Relaxed structures: Fm-3m Pd(111) on C2/c GdNbO4(110)

14 cells of Pd(111) on 3 of GdNbO4(110), with [2-1-1] along [1-1-2]; the film is strained by +1.9% and −0.4% in the plane and −0.5% along its normal. The learned potential PET-MAD placed the film on the substrate, for up to three pairs of terminations. DFT then relaxed up to 6 Å on each side of the interface, with the rest of the substrate held and the rest of the film rigid, and the same atoms of each slab alone.

The interface (Gd24Nb24O96Pd84), relaxed in r2SCAN+rVV10:
228
Lattice="-7.4436 6.1138 0 -7.8414 -6.1138 0 0 0 44.8" pbc="T T F"
O -11.292 -0.032 6.795
O -6.197 -0.032 6.795
O -1.101 -0.032 6.795
Gd -12.741 -1.77 7.261
Gd -7.646 -1.77 7.261
Gd -2.551 -1.77 7.261
O -6.821 -3.855 7.372
O -9.169 2.259 7.372
O -4.074 2.259 7.372
O -9.285 -3.276 7.705
O -11.634 2.837 7.705
O -6.539 2.837 7.705
Nb -7.978 -5.205 8.042
Nb -10.327 0.909 8.042
Nb -5.232 0.909 8.042
O -14.074 -0.415 8.371
O -8.979 -0.415 8.371
O -3.884 -0.415 8.371
O -11.627 -1.724 9.046
O -6.532 -1.724 9.046
O -8.88 4.39 9.046
Nb -10.422 -3.182 9.217
Nb -5.327 -3.182 9.217
Nb -7.676 2.932 9.217
O -9.086 -5.058 9.631
O -11.434 1.056 9.631
O -6.339 1.056 9.631
O -6.493 -4.421 10.088
O -8.841 1.692 10.088
O -3.746 1.692 10.088
O -9.238 -2.451 10.441
O -4.143 -2.451 10.441
O -6.491 3.663 10.441
Gd -13.03 -0.452 10.489
Gd -7.935 -0.452 10.489
Gd -2.84 -0.452 10.489
Gd -8.106 -4.032 11.69
O -11.898 -2.061 11.725
O -6.803 -2.061 11.725
Gd -10.454 2.081 11.69
Gd -5.359 2.081 11.69
O -9.152 4.053 11.725
O -14.613 -0.102 12.122
O -9.518 -0.102 12.122
O -4.423 -0.102 12.122
O -12.065 0.532 12.428
O -6.97 0.533 12.428
O -1.875 0.532 12.428
Nb -10.668 -1.406 12.937
Nb -5.573 -1.406 12.937
Nb -7.922 4.708 12.937
O -9.475 -2.799 13.198
O -4.38 -2.799 13.198
O -6.728 3.314 13.198
O -6.966 -4.013 13.694
O -9.314 2.101 13.694
O -4.219 2.101 13.694
Nb -13.216 0.708 13.956
Nb -8.121 0.708 13.956
Nb -3.026 0.708 13.956
O -11.819 -1.231 14.463
O -6.724 -1.231 14.463
O -1.629 -1.231 14.463
O -14.366 -0.596 14.77
O -9.271 -0.596 14.77
O -4.176 -0.596 14.77
Gd -8.32 -2.781 15.221
O -12.022 1.371 15.208
O -6.927 1.371 15.208
O -1.832 1.371 15.208
Gd -10.668 3.333 15.221
Gd -5.573 3.333 15.221
O -7.165 -4.375 16.467
Gd -10.867 -0.223 16.454
Gd -5.772 -0.223 16.454
Gd -0.677 -0.223 16.454
O -9.513 1.738 16.467
O -4.418 1.738 16.467
O -9.915 -2.408 16.906
O -4.82 -2.408 16.906
O -7.169 3.706 16.906
O -12.463 -1.773 17.212
O -7.368 -1.773 17.212
O -9.716 4.34 17.212
Nb -5.971 -3.712 17.72
Nb -8.32 2.402 17.72
Nb -3.225 2.402 17.72
O -12.221 1.009 17.981
O -7.126 1.009 17.981
O -2.031 1.009 17.981
O -14.807 -0.205 18.477
O -9.712 -0.205 18.477
O -4.617 -0.205 18.477
Nb -8.519 -1.598 18.739
Nb -3.424 -1.598 18.739
Nb -5.772 4.516 18.739
O -7.122 -3.537 19.247
O -9.47 2.577 19.247
O -4.375 2.577 19.247
O -9.669 -2.902 19.553
O -4.574 -2.902 19.553
O -6.923 3.212 19.553
Gd -8.72 -5.087 20.015
O -12.408 -0.942 19.974
O -7.321 -0.933 19.978
O -2.231 -0.93 19.983
Gd -11.074 1.027 20.002
Gd -5.98 1.033 20.008
Gd -11.252 -2.546 21.236
Gd -6.167 -2.538 21.235
Gd -8.514 3.584 21.226
O -9.927 -0.573 21.252
O -4.846 -0.565 21.262
O -7.188 5.552 21.26
O -12.684 1.414 21.641
O -7.562 1.422 21.687
O -2.462 1.394 21.716
O -7.771 -4.055 22.05
O -10.114 2.044 22.023
O -5.008 2.045 22.041
Nb -13.834 0.146 22.508
Nb -3.678 0.147 22.514
Nb -8.757 0.154 22.498
O -12.679 -1.323 22.689
O -7.567 -1.278 22.711
O -2.51 -1.309 22.723
O -10.167 -2.603 23.348
O -5.06 -2.571 23.339
O -7.432 3.547 23.307
Nb -8.89 -3.98 23.625
Nb -11.25 2.139 23.587
Nb -6.162 2.177 23.599
O -7.598 -5.809 23.968
O -9.932 0.301 23.962
O -4.838 0.35 23.99
O -12.452 0.835 24.237
O -2.224 0.849 24.428
O -7.335 0.9 24.367
Gd -11.483 -1.245 24.574
Gd -6.379 -1.222 24.58
Gd -8.747 4.845 24.577
O -7.844 -3.072 24.875
O -10.212 2.951 24.913
O -5.203 3.094 24.92
Pd -2.033 0.764 26.822
Pd -8.123 -3.178 26.936
Pd -14.567 0.291 26.929
Pd -7.469 1.555 26.875
Pd -10.165 2.107 26.9
Pd -5.726 3.752 26.899
Pd -5.426 -3.62 27.017
Pd -10.819 -2.742 27.033
Pd -3.735 -1.418 26.998
Pd -9.17 -0.559 26.984
Pd -4.721 1.142 26.961
Pd -11.882 -0.104 27.111
Pd -6.438 -1.004 27.239
Pd -8.403 4.216 27.162
Pd -8.355 -4.77 29.147
Pd -3.917 -2.99 29.241
Pd -9.323 -2.121 29.22
Pd -12.039 -1.724 29.249
Pd -2.195 -0.789 29.232
Pd -10.353 0.535 29.215
Pd -3.207 1.769 29.214
Pd -5.935 2.208 29.196
Pd -8.644 2.632 29.246
Pd -6.855 4.841 29.208
Pd -6.646 -2.624 29.304
Pd -4.891 -0.373 29.293
Pd -7.668 0.08 29.293
Pd -13.093 0.925 29.282
Pd -9.551 -3.715 31.417
Pd -0.688 -0.227 31.433
Pd -4.425 2.825 31.442
Pd -7.138 3.272 31.438
Pd -9.859 3.721 31.445
Pd -6.865 -4.166 31.471
Pd -5.14 -1.969 31.479
Pd -7.858 -1.527 31.469
Pd -10.559 -1.086 31.453
Pd -13.27 -0.673 31.461
Pd -3.407 0.216 31.465
Pd -6.138 0.661 31.471
Pd -8.87 1.103 31.47
Pd -11.576 1.535 31.455
Pd -5.365 -3.553 33.673
Pd -8.08 -3.116 33.673
Pd -10.796 -2.679 33.673
Pd -3.657 -1.369 33.673
Pd -6.372 -0.933 33.673
Pd -9.087 -0.496 33.673
Pd -11.802 -0.059 33.673
Pd -14.518 0.377 33.673
Pd -1.948 0.814 33.673
Pd -4.663 1.251 33.673
Pd -7.378 1.688 33.673
Pd -10.094 2.124 33.673
Pd -5.67 3.871 33.673
Pd -8.385 4.308 33.673
Pd -8.308 -4.708 35.883
Pd -3.884 -2.961 35.883
Pd -6.599 -2.524 35.883
Pd -9.314 -2.087 35.883
Pd -12.029 -1.651 35.883
Pd -2.175 -0.777 35.883
Pd -4.89 -0.34 35.883
Pd -7.605 0.096 35.883
Pd -10.321 0.533 35.883
Pd -13.036 0.97 35.883
Pd -3.181 1.843 35.883
Pd -5.897 2.28 35.883
Pd -8.612 2.716 35.883
Pd -6.903 4.9 35.883
Pd -6.828 -4.121 38.122
Pd -9.543 -3.685 38.122
Pd -5.12 -1.938 38.122
Pd -7.835 -1.501 38.122
Pd -10.55 -1.064 38.122
Pd -13.265 -0.628 38.122
Pd -0.696 -0.191 38.122
Pd -3.411 0.246 38.122
Pd -6.126 0.682 38.122
Pd -8.841 1.119 38.122
Pd -11.557 1.556 38.122
Pd -4.417 2.866 38.122
Pd -7.133 3.303 38.122
Pd -9.848 3.739 38.122

The strained slab of Fm-3m Pd(111) alone (Pd84), relaxed in r2SCAN+rVV10:
84
Lattice="-7.4436 6.1138 0 -7.8414 -6.1138 0 0 0 25.6" pbc="T T F"
Pd -5.395 -3.601 7.248
Pd -8.109 -3.168 7.249
Pd -10.826 -2.731 7.249
Pd -3.687 -1.416 7.25
Pd -6.403 -0.981 7.248
Pd -9.119 -0.548 7.25
Pd -11.831 -0.109 7.25
Pd -4.694 1.204 7.249
Pd -5.702 3.822 7.249
Pd -14.547 0.326 7.251
Pd -1.977 0.764 7.251
Pd -7.411 1.636 7.25
Pd -10.124 2.072 7.251
Pd -8.416 4.257 7.253
Pd -8.327 -4.749 9.486
Pd -3.901 -3.002 9.487
Pd -6.618 -2.565 9.486
Pd -9.334 -2.131 9.488
Pd -12.049 -1.693 9.485
Pd -2.195 -0.818 9.491
Pd -4.911 -0.382 9.486
Pd -7.625 0.053 9.488
Pd -10.34 0.49 9.488
Pd -13.055 0.929 9.486
Pd -3.203 1.8 9.488
Pd -5.919 2.238 9.487
Pd -8.632 2.675 9.489
Pd -6.922 4.859 9.489
Pd -6.832 -4.149 11.694
Pd -9.549 -3.712 11.693
Pd -5.123 -1.965 11.693
Pd -7.838 -1.529 11.694
Pd -10.554 -1.092 11.693
Pd -13.268 -0.654 11.693
Pd -0.699 -0.218 11.695
Pd -3.414 0.219 11.694
Pd -6.13 0.655 11.694
Pd -8.845 1.091 11.695
Pd -11.561 1.529 11.695
Pd -4.423 2.838 11.694
Pd -7.136 3.276 11.694
Pd -9.851 3.712 11.695
Pd -5.337 -3.549 13.903
Pd -8.052 -3.112 13.903
Pd -10.767 -2.675 13.903
Pd -3.628 -1.365 13.903
Pd -6.343 -0.929 13.903
Pd -9.059 -0.492 13.903
Pd -11.774 -0.055 13.903
Pd -14.489 0.382 13.903
Pd -1.919 0.818 13.903
Pd -4.635 1.255 13.903
Pd -7.35 1.692 13.903
Pd -10.065 2.128 13.903
Pd -5.641 3.875 13.903
Pd -8.356 4.312 13.903
Pd -8.279 -4.703 16.114
Pd -3.855 -2.957 16.114
Pd -6.57 -2.52 16.114
Pd -9.286 -2.083 16.114
Pd -12.001 -1.647 16.114
Pd -2.146 -0.773 16.114
Pd -4.862 -0.336 16.114
Pd -7.577 0.1 16.114
Pd -10.292 0.537 16.114
Pd -13.007 0.974 16.114
Pd -3.153 1.847 16.114
Pd -5.868 2.284 16.114
Pd -8.583 2.72 16.114
Pd -6.875 4.904 16.114
Pd -6.8 -4.117 18.352
Pd -9.515 -3.681 18.352
Pd -5.091 -1.934 18.352
Pd -7.806 -1.497 18.352
Pd -10.521 -1.06 18.352
Pd -13.237 -0.624 18.352
Pd -0.667 -0.187 18.352
Pd -3.382 0.25 18.352
Pd -6.098 0.686 18.352
Pd -8.813 1.123 18.352
Pd -11.528 1.56 18.352
Pd -4.389 2.87 18.352
Pd -7.104 3.307 18.352
Pd -9.819 3.743 18.352
